Relaxed structures from a DFT study of one H2 molecule on free-standing monolayer h-BN with a divacancy

They can include metastable forms, forms that only their symmetry keeps from distorting, and reference structures, such as a clean host or a free molecule. Many lattices were held, and may come from another functional. Learned potentials proposed many of the starting structures, and made any amorphous part.

A sheet (35 B, 2 H and 35 N atoms), relaxed in r2SCAN+rVV10:
72
Lattice="14.9898 0 0 -7.4949 12.9816 0 0 0 14" pbc="T T F"
B 1.813 0.068 5.424
B 4.38 0.312 5.433
B 6.872 0.352 5.445
N -0.878 1.563 5.442
N 1.757 1.554 5.428
N 4.32 1.75 5.432
N 6.821 1.8 5.444
B 0.48 2.231 5.434
B 3.023 2.388 5.429
B 5.563 2.507 5.435
B 8.053 2.545 5.45
N 0.546 3.77 5.435
N 3.059 3.863 5.428
N 5.571 3.958 5.43
N 8.063 3.993 5.443
B -0.647 4.593 5.441
B 1.808 4.565 5.431
B 4.314 4.655 5.427
B 6.818 4.712 5.433
B 9.313 4.726 5.445
N -3.123 6.112 5.441
N -0.609 6.056 5.438
N 1.869 6.055 5.431
N 4.364 6.129 5.425
N 6.847 6.169 5.427
N 9.341 6.166 5.436
B -1.849 6.799 5.438
B 0.64 6.799 5.435
B 3.123 6.845 5.429
B 10.621 6.846 5.436
B 5.615 6.909 5.426
B 8.1 6.901 5.429
N -1.823 8.245 5.436
N -4.34 8.282 5.431
N 0.674 8.259 5.436
N 3.181 8.326 5.432
N 5.674 8.392 5.427
N 8.134 8.356 5.426
B -3.067 8.967 5.433
B -0.573 8.979 5.437
B 1.922 9.019 5.437
B 9.409 9.023 5.426
B 4.44 9.124 5.431
B 6.933 9.16 5.426
N -3.041 10.404 5.432
N -0.563 10.429 5.44
N -5.538 10.455 5.422
N 1.94 10.472 5.442
N 4.497 10.615 5.437
N 7.023 10.674 5.427
B -4.27 11.113 5.426
B -1.81 11.145 5.437
B 0.677 11.174 5.445
B 3.189 11.236 5.445
B 5.797 11.441 5.435
B 8.338 11.368 5.423
N -4.334 12.541 5.426
N -1.853 12.59 5.439
N 5.697 12.952 5.444
B 9.36 0.388 5.457
B 11.847 0.47 5.457
N 9.296 1.83 5.461
N 11.734 1.874 5.469
B 13.006 2.477 5.454
B 10.514 2.578 5.464
N -1.916 3.923 5.45
N 10.553 4.007 5.456
B 11.834 4.672 5.45
N 0.635 12.621 5.451
N 3.134 12.67 5.456
H -6.399 12.318 8.551
H -5.659 12.258 8.578

A sheet (35 B, 2 H and 35 N atoms), relaxed in r2SCAN+rVV10:
72
Lattice="14.9898 0 0 -7.4949 12.9816 0 0 0 14" pbc="T T F"
B 11.903 0.339 6.976
B 1.947 0.363 7.007
B 4.394 0.361 7.017
B 6.88 0.361 7.011
B 9.377 0.359 6.993
H 14.152 0.807 6.969
N 1.844 1.758 6.999
N 4.364 1.794 7.01
N 6.866 1.802 7.006
N 9.363 1.805 6.991
N 11.86 1.809 6.975
N -0.643 1.861 6.971
B 0.576 2.519 6.987
B 3.114 2.51 7.003
B 5.623 2.524 7.007
B 8.123 2.523 6.999
B 10.625 2.519 6.986
B 13.104 2.54 6.977
N 3.114 3.949 7.001
N -1.885 3.99 6.989
N 0.623 3.967 6.994
N 5.616 3.963 7.004
N 8.114 3.968 7.001
N 10.611 3.972 6.995
B -0.633 4.689 6.997
B 1.863 4.684 7
B 4.366 4.682 7.002
B 6.869 4.687 7.004
B 9.368 4.685 7.002
B 11.859 4.693 6.998
N -3.127 6.139 7.012
N -0.625 6.135 7.009
N 1.874 6.126 7.004
N 4.371 6.127 7.002
N 6.869 6.133 7.006
N 9.365 6.134 7.012
B -1.873 6.849 7.016
B 8.118 6.848 7.011
B 10.617 6.847 7.018
B 0.624 6.85 7.01
B 3.121 6.852 7.003
B 5.621 6.856 7.003
N -4.369 8.295 7.028
N -1.872 8.293 7.026
N 0.625 8.292 7.014
N 3.124 8.291 7.003
N 5.628 8.303 7.002
N 8.122 8.301 7.015
B -3.114 9.004 7.03
B -0.619 9.012 7.021
B 1.876 9.017 7.007
B 4.369 9.028 6.999
B 6.873 9.024 7.006
B 9.376 8.994 7.023
N -5.603 10.46 7.023
N -3.114 10.452 7.031
N -0.622 10.455 7.021
N 1.871 10.454 7.003
N 4.369 10.453 6.993
N 6.888 10.493 7
B 8.139 11.084 7.009
B -4.342 11.161 7.026
B -1.858 11.175 7.025
B 0.632 11.179 7.01
B 3.125 11.185 6.993
B 5.594 11.251 6.987
H -6.677 12.531 7.005
N -4.364 12.604 7.02
N -1.87 12.617 7.02
N 0.622 12.62 7.005
N 3.114 12.62 6.986
N 5.62 12.619 6.972

A sheet (35 B, 2 H and 35 N atoms), relaxed in r2SCAN+rVV10:
72
Lattice="14.9898 0 0 -7.4949 12.9816 0 0 0 14" pbc="T T F"
B 1.825 0.073 5.412
B 4.391 0.317 5.422
B 6.882 0.356 5.424
B 9.371 0.392 5.42
B 11.858 0.475 5.412
N -0.867 1.567 5.406
N 1.768 1.558 5.406
N 4.331 1.755 5.416
N 6.831 1.804 5.423
N 9.307 1.834 5.424
N 11.744 1.878 5.418
B 0.492 2.237 5.403
B 3.035 2.393 5.408
B 5.574 2.512 5.417
B 8.064 2.549 5.424
B 13.017 2.482 5.413
B 10.525 2.583 5.424
N 0.556 3.775 5.403
N -1.905 3.928 5.415
N 3.07 3.867 5.403
N 5.582 3.963 5.412
N 8.074 3.998 5.424
N 10.564 4.012 5.426
B -0.636 4.598 5.41
B 1.819 4.57 5.402
B 4.325 4.66 5.405
B 6.829 4.717 5.417
B 9.323 4.73 5.426
B 11.845 4.677 5.422
N -3.112 6.116 5.424
N -0.598 6.061 5.412
N 1.88 6.06 5.401
N 4.375 6.134 5.402
N 6.858 6.173 5.414
N 9.352 6.17 5.426
B -1.839 6.804 5.42
B 0.65 6.803 5.408
B 3.134 6.85 5.401
B 5.626 6.913 5.406
B 8.111 6.905 5.42
B 10.631 6.85 5.427
N -1.812 8.25 5.425
N -4.329 8.287 5.429
N 0.685 8.263 5.411
N 3.191 8.331 5.401
N 5.685 8.396 5.404
N 8.145 8.361 5.418
B -3.057 8.972 5.429
B -0.562 8.984 5.42
B 1.932 9.024 5.408
B 9.42 9.028 5.425
B 4.451 9.129 5.402
B 6.944 9.164 5.41
N -3.03 10.408 5.431
N -0.552 10.433 5.423
N -5.527 10.46 5.424
N 1.951 10.476 5.412
N 4.508 10.619 5.404
N 7.033 10.679 5.407
B -4.259 11.118 5.427
B -1.799 11.15 5.427
B 0.687 11.179 5.419
B 3.199 11.24 5.409
B 5.808 11.445 5.404
B 8.348 11.372 5.414
N -4.323 12.546 5.422
N -1.842 12.594 5.426
N 0.646 12.626 5.422
N 3.145 12.675 5.414
N 5.707 12.956 5.403
H 14.634 0.216 7.917
H 7.316 12.956 8.599

A sheet (35 B, 2 H and 35 N atoms), relaxed in r2SCAN+rVV10:
72
Lattice="14.9898 0 0 -7.4949 12.9816 0 0 0 14" pbc="T T F"
B 1.821 0.071 5.428
B 4.387 0.315 5.431
B 6.878 0.354 5.443
N -0.871 1.566 5.447
N 1.764 1.556 5.431
N 4.327 1.753 5.433
N 6.828 1.802 5.446
B 0.488 2.235 5.439
B 3.03 2.391 5.433
B 5.57 2.51 5.439
N 0.553 3.773 5.441
N 3.066 3.865 5.434
N 5.578 3.961 5.439
B -0.64 4.596 5.448
B 1.815 4.568 5.437
B 4.321 4.658 5.435
B 6.825 4.714 5.444
N -0.602 6.059 5.443
N 1.876 6.058 5.437
N 4.371 6.131 5.434
N 6.854 6.171 5.439
N 9.348 6.168 5.448
B -1.842 6.802 5.443
B 0.647 6.801 5.439
B 3.13 6.848 5.436
B 10.628 6.848 5.445
B 5.622 6.911 5.435
B 8.107 6.903 5.44
N -1.816 8.248 5.436
N -4.333 8.285 5.435
N 0.681 8.261 5.438
N 3.187 8.329 5.437
N 5.681 8.394 5.434
N 8.141 8.359 5.433
B -3.06 8.969 5.433
B -0.566 8.982 5.436
B 1.929 9.022 5.439
B 9.416 9.025 5.431
B 4.447 9.126 5.437
B 6.94 9.162 5.433
N -3.034 10.406 5.428
N -0.556 10.431 5.435
N -5.531 10.457 5.426
N 1.947 10.474 5.442
N 4.504 10.617 5.441
N 7.029 10.677 5.431
B -4.263 11.116 5.426
B -1.803 11.148 5.432
B 0.684 11.177 5.442
B 3.195 11.238 5.447
B 5.804 11.442 5.439
B 8.345 11.37 5.428
N -4.327 12.544 5.426
N -1.846 12.592 5.433
N 0.642 12.624 5.448
N 5.704 12.953 5.45
B 9.367 0.39 5.46
B 11.854 0.473 5.465
N 9.303 1.832 5.469
N 11.741 1.876 5.481
B 8.06 2.547 5.457
B 13.013 2.48 5.464
B 10.521 2.58 5.476
N -1.909 3.926 5.46
N 8.07 3.996 5.455
N 10.56 4.01 5.47
B 9.32 4.728 5.458
B 11.841 4.675 5.462
N -3.116 6.114 5.45
N 3.141 12.673 5.459
H 14.661 0.227 7.953
H 0.064 0.106 8.574
